Relaxed structures from a DFT study of Mg on Si's site at the 90° Shockley partial in Si (Fd-3m)

They can include metastable forms and reference structures, such as a clean host or a free molecule. Learned potentials proposed many of the starting structures, and made any amorphous part.

The defect in the dipole's cell (MgSi575, charge -1, net moment 1 μB), relaxed in r2SCAN:
576
Lattice="18.8602 -18.9094 0.0129 21.0645 18.9094 -0.0214 0 0 15.3992" pbc="T T T"
Si 19.637 -16.149 0.013
Si 21.825 -15.346 0.017
Si 15.066 -13.004 0.011
Si 21.738 -12.989 0.012
Si 17.287 -12.206 0.014
Si 23.923 -12.157 0.012
Si 10.547 -9.868 0.014
Si 17.262 -9.84 0.012
Si 23.903 -9.815 0.009
Si 19.488 -9.054 0.012
Si 19.522 -6.693 0.013
Si 26.138 -6.69 0.004
Si 8.259 -5.882 0.007
Si 15.072 -5.898 0.005
Si 21.75 -5.902 0.011
Si 28.351 -5.92 0.027
Si 28.4 -3.573 0.039
Si 15.171 -3.531 0.005
Si 21.861 -3.544 0.013
Si 3.678 -2.754 0.015
Si 17.447 -2.76 0.006
Si 24.095 -2.753 0.004
Si 17.741 -0.41 0.014
Si 1.08 0.398 0.022
Si 19.981 0.395 -0.002
Si 20.261 2.745 0.008
Si 26.988 2.707 -0.006
Si 34 2.687 0.003
Si 7.338 2.792 0
Si 13.742 2.893 0.017
Si 29.302 3.434 0.049
Si 22.511 3.542 0.009
Si 36.211 3.538 0.002
Si 15.953 3.6 0.008
Si 29.35 5.831 0.019
Si 16.016 5.934 0.009
Si 22.618 5.901 0.006
Si 31.603 6.638 -0.005
Si 18.226 6.707 0.003
Si 24.862 6.679 0.008
Si 24.893 9.046 0.003
Si 11.643 9.064 -0.011
Si 18.249 9.053 0.003
Si 13.856 9.806 0.03
Si 20.456 9.848 -0.003
Si 27.128 9.83 0.009
Si 20.422 12.204 -0.007
Si 27.103 12.206 -0.003
Si 16.023 12.932 -0.012
Si 22.63 12.996 -0.008
Si 22.536 15.355 -0.012
Si 18.106 16.128 -0.014
Si 30.618 -2.845 0.14
Si 3.346 -0.395 0.076
Si 7.628 0.429 0.07
Si 13.835 12.133 0.061
Si 13.346 0.611 0.264
Si 31.165 -0.632 0.816
Si 11.133 0.617 1.255
Si 33.383 -0.621 1.712
Si 11.721 -3.424 1.806
Si 10.576 2.868 1.76
Si 16.323 -16.149 1.935
Si 18.523 -15.346 1.941
Si 18.422 -12.989 1.936
Si 25.024 -12.957 1.922
Si 13.893 -12.259 1.934
Si 20.629 -12.197 1.935
Si 13.892 -9.865 1.928
Si 20.6 -9.841 1.933
Si 27.189 -9.817 1.908
Si 16.132 -9.064 1.938
Si 29.408 -9.094 1.927
Si 9.43 -9.04 1.94
Si 22.808 -9.04 1.936
Si 29.404 -6.774 1.935
Si 16.168 -6.688 1.942
Si 22.839 -6.69 1.935
Si 9.435 -6.635 1.928
Si 18.416 -5.909 1.939
Si 25.054 -5.906 1.929
Si 11.688 -5.823 1.868
Si 25.142 -3.554 1.935
Si 4.833 -3.529 1.943
Si 18.522 -3.546 1.944
Si 33.766 -2.918 1.936
Si 20.773 -2.754 1.936
Si 14.059 -2.702 1.909
Si 21.017 -0.399 1.937
Si 27.576 -0.424 1.922
Si 23.272 0.396 1.906
Si 37.709 0.4 1.898
Si 16.968 2.748 1.936
Si 23.606 2.744 1.933
Si 4.073 2.763 1.932
Si 32.725 3.375 1.922
Si 19.193 3.543 1.935
Si 25.897 3.507 1.938
Si 6.225 3.61 1.904
Si 12.71 3.729 1.922
Si 32.717 5.794 1.916
Si 19.298 5.898 1.929
Si 25.979 5.879 1.933
Si 12.734 6.036 1.93
Si 14.954 6.726 1.937
Si 21.521 6.697 1.928
Si 8.342 6.77 1.862
Si 28.264 9.035 1.935
Si 14.96 9.051 1.947
Si 21.556 9.057 1.925
Si 17.156 9.841 1.929
Si 23.78 9.849 1.924
Si 17.122 12.184 1.924
Si 23.755 12.213 1.92
Si 19.313 12.985 1.92
Si 25.977 13.015 1.92
Si 19.215 15.336 1.911
Si 21.399 16.143 1.912
Si 21.081 18.502 1.916
Si 31.601 -6.02 2.016
Si 27.358 -2.784 1.965
Si 7.058 -2.703 1.954
Si 14.528 -0.374 2.009
Si 4.477 0.416 1.997
Si 16.747 0.395 1.961
Si 30.37 2.644 2.025
Si 28.244 6.637 1.958
Si 31.584 -3.694 2.074
Si 6.79 -0.337 2.105
Si 29.767 0.347 2.37
Si 11.233 -0.341 3.463
Si 34.311 0.341 3.684
Si 9.466 3.685 3.695
Si 26.092 -9.067 3.841
Si 12.776 -9.031 3.844
Si 12.794 -6.631 3.824
Si 10.66 -2.647 3.753
Si 24.284 -0.402 3.846
Si 36.602 -0.416 3.786
Si 1.1 0.405 3.841
Si 26.506 0.368 3.822
Si 33.992 2.703 3.818
Si 13.684 2.781 3.828
Si 36.213 3.533 3.829
Si 9.449 6.009 3.764
Si 31.606 6.634 3.849
Si 18.242 9.032 3.849
Si 24.906 9.069 3.847
Si 27.144 9.877 3.846
Si 20.418 12.192 3.845
Si 27.143 12.264 3.84
Si 22.623 12.986 3.844
Si 22.523 15.343 3.837
Si 18.119 16.141 3.836
Si 19.646 -16.145 3.866
Si 21.831 -15.341 3.869
Si 15.066 -13.011 3.854
Si 21.734 -12.99 3.861
Si 17.289 -12.213 3.859
Si 23.926 -12.192 3.857
Si 10.547 -9.87 3.859
Si 17.265 -9.848 3.858
Si 23.893 -9.849 3.857
Si 19.49 -9.06 3.858
Si 19.525 -6.7 3.859
Si 26.096 -6.739 3.854
Si 28.312 -6.037 3.858
Si 15.056 -5.871 3.864
Si 21.749 -5.904 3.86
Si 8.322 -5.799 3.861
Si 28.33 -3.729 3.87
Si 34.832 -3.626 3.882
Si 15.13 -3.494 3.872
Si 21.852 -3.549 3.859
Si 8.311 -3.385 3.852
Si 3.657 -2.764 3.861
Si 24.078 -2.758 3.859
Si 17.423 -2.746 3.871
Si 3.333 -0.404 3.867
Si 17.708 -0.395 3.93
Si 13.43 0.424 3.903
Si 19.971 0.397 3.889
Si 20.264 2.748 3.862
Si 26.978 2.701 3.889
Si 7.292 2.894 3.856
Si 15.904 3.541 3.858
Si 22.513 3.546 3.856
Si 29.35 5.829 3.91
Si 15.998 5.889 3.857
Si 22.623 5.909 3.852
Si 18.211 6.682 3.853
Si 24.868 6.695 3.851
Si 11.643 6.772 3.852
Si 11.64 9.091 3.859
Si 13.861 9.807 3.874
Si 20.448 9.836 3.851
Si 13.848 12.13 3.903
Si 16.028 12.944 3.862
Si 30.469 -2.873 4.01
Si 29.318 3.429 3.972
Si 7.7 0.604 4.123
Si 29.887 -0.627 4.545
Si 9.904 0.607 5.124
Si 27.686 -0.613 5.57
Si 10.442 2.851 5.628
Si 11.712 -3.433 5.739
Si 33.444 -0.431 5.689
Si 37.713 0.397 5.709
Si 8.356 6.75 5.715
Si 21.112 18.511 5.745
Si 16.302 -16.154 5.782
Si 18.508 -15.356 5.789
Si 18.414 -12.997 5.788
Si 25.022 -12.943 5.796
Si 13.941 -12.206 5.779
Si 20.622 -12.206 5.788
Si 20.59 -9.851 5.787
Si 13.917 -9.83 5.768
Si 27.196 -9.826 5.762
Si 22.798 -9.058 5.782
Si 29.402 -9.064 5.794
Si 9.429 -9.041 5.784
Si 16.152 -9.047 5.781
Si 16.184 -6.68 5.779
Si 22.821 -6.712 5.786
Si 29.401 -6.742 5.804
Si 9.434 -6.641 5.782
Si 31.61 -6.01 5.832
Si 18.429 -5.906 5.784
Si 25.032 -5.941 5.782
Si 11.682 -5.829 5.762
Si 25.094 -3.605 5.789
Si 4.817 -3.548 5.779
Si 18.537 -3.548 5.785
Si 27.304 -2.9 5.782
Si 20.787 -2.751 5.788
Si 33.711 -2.799 5.774
Si 7.027 -2.706 5.77
Si 14.02 -2.696 5.821
Si 21.053 -0.4 5.797
Si 4.312 0.409 5.822
Si 23.286 0.406 5.786
Si 16.953 2.744 5.79
Si 4.076 2.774 5.783
Si 23.595 2.756 5.786
Si 19.187 3.537 5.785
Si 25.868 3.534 5.79
Si 32.86 3.507 5.774
Si 6.233 3.631 5.801
Si 12.656 3.582 5.755
Si 12.702 5.927 5.763
Si 19.295 5.896 5.781
Si 25.968 5.901 5.78
Si 32.785 5.882 5.767
Si 14.92 6.676 5.778
Si 21.522 6.689 5.78
Si 28.216 6.697 5.789
Si 14.947 9.01 5.785
Si 21.555 9.05 5.776
Si 28.251 9.073 5.774
Si 17.15 9.806 5.775
Si 23.779 9.839 5.775
Si 17.13 12.147 5.77
Si 23.75 12.203 5.769
Si 19.312 12.984 5.768
Si 25.971 12.998 5.768
Si 19.227 15.342 5.761
Si 21.411 16.147 5.764
Si 31.584 -3.685 5.88
Si 6.522 -0.372 5.883
Si 16.585 0.403 5.856
Si 30.636 2.681 5.869
Si 14.262 -0.334 5.951
Si 31.265 0.368 6.114
Si 9.811 -0.372 7.31
Si 10.409 -2.68 7.596
Si 24.439 -0.401 7.649
Si 26.751 0.336 7.576
Si 34.514 0.362 7.601
Si 9.462 3.676 7.588
Si 9.44 5.998 7.642
Si 19.637 -16.149 7.718
Si 21.825 -15.347 7.719
Si 15.071 -12.996 7.71
Si 21.738 -12.989 7.714
Si 17.292 -12.201 7.714
Si 23.922 -12.159 7.713
Si 10.551 -9.857 7.71
Si 17.265 -9.836 7.712
Si 23.902 -9.817 7.71
Si 19.491 -9.05 7.712
Si 12.787 -9.048 7.694
Si 26.109 -9.035 7.688
Si 12.818 -6.663 7.673
Si 19.526 -6.69 7.714
Si 26.134 -6.695 7.706
Si 8.259 -5.881 7.708
Si 15.074 -5.895 7.706
Si 21.754 -5.899 7.714
Si 28.347 -5.931 7.728
Si 28.397 -3.587 7.739
Si 34.822 -3.639 7.67
Si 8.185 -3.508 7.697
Si 15.173 -3.529 7.707
Si 21.865 -3.54 7.717
Si 3.679 -2.755 7.72
Si 17.448 -2.758 7.711
Si 24.1 -2.748 7.715
Si 17.743 -0.409 7.721
Si 36.725 -0.412 7.658
Si 1.078 0.397 7.736
Si 19.984 0.395 7.71
Si 20.261 2.745 7.712
Si 27.024 2.701 7.669
Si 34.016 2.703 7.703
Si 7.337 2.792 7.701
Si 13.741 2.893 7.718
Si 22.511 3.542 7.715
Si 29.322 3.494 7.695
Si 36.223 3.547 7.698
Si 15.951 3.601 7.71
Si 16.016 5.935 7.71
Si 22.618 5.901 7.708
Si 29.35 5.87 7.685
Si 11.644 6.742 7.684
Si 18.226 6.707 7.706
Si 24.862 6.679 7.712
Si 31.608 6.654 7.687
Si 24.893 9.047 7.704
Si 11.642 9.064 7.693
Si 18.249 9.052 7.706
Si 13.861 9.791 7.705
Si 20.456 9.849 7.7
Si 27.127 9.834 7.711
Si 13.846 12.111 7.723
Si 20.423 12.205 7.697
Si 27.102 12.208 7.699
Si 16.027 12.933 7.68
Si 22.631 12.997 7.696
Si 22.537 15.356 7.694
Si 18.114 16.132 7.678
Si 30.614 -2.867 7.84
Si 3.344 -0.396 7.784
Si 7.627 0.429 7.771
Si 13.345 0.611 7.966
Si 31.141 -0.604 8.269
Si 11.131 0.617 8.956
Si 33.313 -0.624 9.341
Si 11.721 -3.424 9.506
Si 10.575 2.868 9.461
Si 16.314 -16.149 9.64
Si 18.517 -15.346 9.643
Si 18.421 -12.989 9.637
Si 25.023 -12.958 9.623
Si 13.897 -12.248 9.632
Si 20.629 -12.196 9.637
Si 13.897 -9.858 9.627
Si 20.602 -9.839 9.634
Si 27.187 -9.819 9.609
Si 16.136 -9.059 9.638
Si 29.401 -9.088 9.631
Si 9.431 -9.04 9.639
Si 22.811 -9.036 9.636
Si 29.4 -6.767 9.645
Si 16.173 -6.684 9.642
Si 22.848 -6.684 9.636
Si 9.436 -6.635 9.628
Si 18.421 -5.906 9.641
Si 25.065 -5.894 9.632
Si 11.688 -5.823 9.568
Si 4.834 -3.532 9.648
Si 18.529 -3.542 9.646
Si 25.178 -3.539 9.638
Si 33.755 -2.911 9.605
Si 20.783 -2.751 9.641
Si 14.059 -2.702 9.61
Si 21.062 -0.399 9.63
Si 27.664 -0.394 9.592
Si 23.34 0.386 9.593
Si 37.685 0.397 9.622
Si 23.627 2.738 9.626
Si 30.374 2.716 9.641
Si 4.073 2.762 9.634
Si 16.967 2.752 9.639
Si 32.724 3.404 9.605
Si 19.193 3.543 9.638
Si 25.92 3.487 9.625
Si 6.224 3.609 9.605
Si 12.709 3.73 9.623
Si 32.723 5.812 9.608
Si 19.298 5.898 9.631
Si 25.99 5.865 9.624
Si 12.733 6.037 9.632
Si 28.252 6.631 9.649
Si 14.95 6.734 9.636
Si 21.522 6.696 9.631
Si 8.341 6.769 9.563
Si 28.266 9.03 9.633
Si 14.955 9.06 9.644
Si 21.556 9.056 9.627
Si 17.153 9.845 9.628
Si 23.781 9.847 9.626
Si 17.116 12.189 9.625
Si 23.755 12.212 9.623
Si 19.307 12.989 9.621
Si 25.979 13.011 9.625
Si 19.207 15.34 9.613
Si 21.392 16.144 9.615
Si 21.065 18.502 9.63
Si 31.619 -6.079 9.673
Si 31.615 -3.782 9.726
Si 27.4 -2.757 9.671
Si 7.058 -2.704 9.656
Si 14.528 -0.373 9.711
Si 4.477 0.415 9.702
Si 16.746 0.398 9.665
Si 6.791 -0.338 9.807
Si 29.856 0.443 9.835
Si 11.232 -0.342 11.163
Si 34.185 0.322 11.38
Si 9.466 3.686 11.396
Si 26.094 -9.059 11.541
Si 12.777 -9.032 11.544
Si 12.794 -6.632 11.524
Si 10.66 -2.649 11.454
Si 24.361 -0.402 11.544
Si 36.522 -0.421 11.491
Si 1.095 0.404 11.545
Si 33.957 2.696 11.514
Si 13.684 2.782 11.528
Si 22.525 3.539 11.549
Si 36.188 3.523 11.531
Si 22.63 5.903 11.549
Si 9.449 6.01 11.465
Si 31.605 6.634 11.545
Si 24.877 6.684 11.545
Si 18.238 9.036 11.549
Si 24.911 9.06 11.545
Si 20.412 12.193 11.545
Si 27.147 12.253 11.544
Si 22.619 12.986 11.545
Si 22.517 15.343 11.539
Si 18.098 16.145 11.535
Si 19.642 -16.146 11.568
Si 21.828 -15.341 11.569
Si 15.056 -13.016 11.554
Si 21.734 -12.99 11.562
Si 17.282 -12.217 11.559
Si 23.926 -12.19 11.558
Si 10.548 -9.871 11.559
Si 17.264 -9.85 11.558
Si 23.896 -9.845 11.557
Si 19.49 -9.06 11.559
Si 19.53 -6.699 11.559
Si 26.11 -6.73 11.555
Si 28.313 -5.986 11.564
Si 15.057 -5.87 11.564
Si 21.756 -5.9 11.56
Si 8.323 -5.803 11.562
Si 28.411 -3.67 11.577
Si 34.808 -3.612 11.572
Si 15.131 -3.493 11.571
Si 21.872 -3.545 11.559
Si 8.311 -3.388 11.553
Si 30.596 -2.932 11.622
Si 3.653 -2.765 11.562
Si 24.105 -2.753 11.561
Si 17.426 -2.745 11.57
Si 3.329 -0.405 11.569
Si 17.723 -0.395 11.625
Si 26.611 0.345 11.553
Si 13.429 0.425 11.602
Si 19.994 0.394 11.578
Si 20.273 2.746 11.558
Si 26.997 2.688 11.581
Si 7.293 2.894 11.556
Si 29.327 3.407 11.639
Si 15.902 3.549 11.559
Si 29.357 5.812 11.604
Si 15.994 5.9 11.559
Si 18.209 6.685 11.554
Si 11.641 6.776 11.552
Si 11.638 9.095 11.56
Si 13.859 9.812 11.577
Si 20.445 9.837 11.551
Si 27.151 9.861 11.551
Si 13.839 12.133 11.606
Si 16.015 12.954 11.559
Si 7.703 0.605 11.822
Mg 30.023 -0.521 12.153
Si 9.906 0.608 12.824
Si 10.444 2.852 13.328
Si 11.711 -3.435 13.439
Si 27.703 -0.521 13.448
Si 33.311 -0.463 13.409
Si 37.677 0.389 13.4
Si 8.356 6.752 13.414
Si 21.089 18.509 13.439
Si 16.286 -16.159 13.481
Si 18.497 -15.359 13.488
Si 18.41 -12.999 13.487
Si 25.023 -12.942 13.495
Si 13.935 -12.211 13.481
Si 20.62 -12.207 13.487
Si 13.914 -9.834 13.468
Si 20.592 -9.85 13.486
Si 27.196 -9.825 13.46
Si 22.8 -9.053 13.481
Si 29.399 -9.056 13.493
Si 9.429 -9.049 13.486
Si 16.15 -9.049 13.48
Si 16.184 -6.682 13.478
Si 22.83 -6.705 13.486
Si 29.399 -6.733 13.5
Si 9.434 -6.647 13.483
Si 18.43 -5.907 13.482
Si 25.042 -5.926 13.479
Si 11.682 -5.832 13.462
Si 25.141 -3.588 13.486
Si 4.818 -3.55 13.477
Si 18.54 -3.548 13.481
Si 20.792 -2.752 13.482
Si 27.348 -2.824 13.483
Si 33.69 -2.815 13.486
Si 7.027 -2.707 13.468
Si 14.02 -2.696 13.519
Si 21.071 -0.401 13.49
Si 4.317 0.41 13.518
Si 16.588 0.404 13.548
Si 23.312 0.4 13.472
Si 16.955 2.745 13.486
Si 4.077 2.774 13.481
Si 23.603 2.751 13.483
Si 19.19 3.536 13.479
Si 25.877 3.526 13.48
Si 32.845 3.5 13.48
Si 6.234 3.633 13.499
Si 12.657 3.584 13.455
Si 12.702 5.929 13.462
Si 19.296 5.895 13.477
Si 25.972 5.892 13.48
Si 32.777 5.878 13.466
Si 14.917 6.689 13.484
Si 21.524 6.687 13.475
Si 28.228 6.662 13.498
Si 14.939 9.027 13.497
Si 21.556 9.048 13.472
Si 28.258 9.048 13.482
Si 17.145 9.813 13.474
Si 23.781 9.835 13.471
Si 17.119 12.154 13.468
Si 23.75 12.2 13.466
Si 19.303 12.986 13.467
Si 25.971 12.995 13.467
Si 19.212 15.343 13.459
Si 21.399 16.147 13.463
Si 31.612 -6.02 13.558
Si 31.572 -3.708 13.565
Si 6.525 -0.373 13.581
Si 14.265 -0.335 13.648
Si 30.609 2.69 13.589
Si 31.249 0.48 14.176
Si 9.812 -0.373 15.009
Si 10.409 -2.681 15.295
Si 34.474 0.346 15.283
Si 26.653 0.359 15.335
Si 9.463 3.677 15.287
Si 9.441 6 15.341
Si 12.783 -9.055 15.395
Si 26.111 -9.031 15.386
Si 12.815 -6.669 15.373
Si 34.811 -3.642 15.38
Si 8.186 -3.509 15.396
Si 24.381 -0.401 15.391
Si 36.702 -0.42 15.354
Si 11.645 6.742 15.382
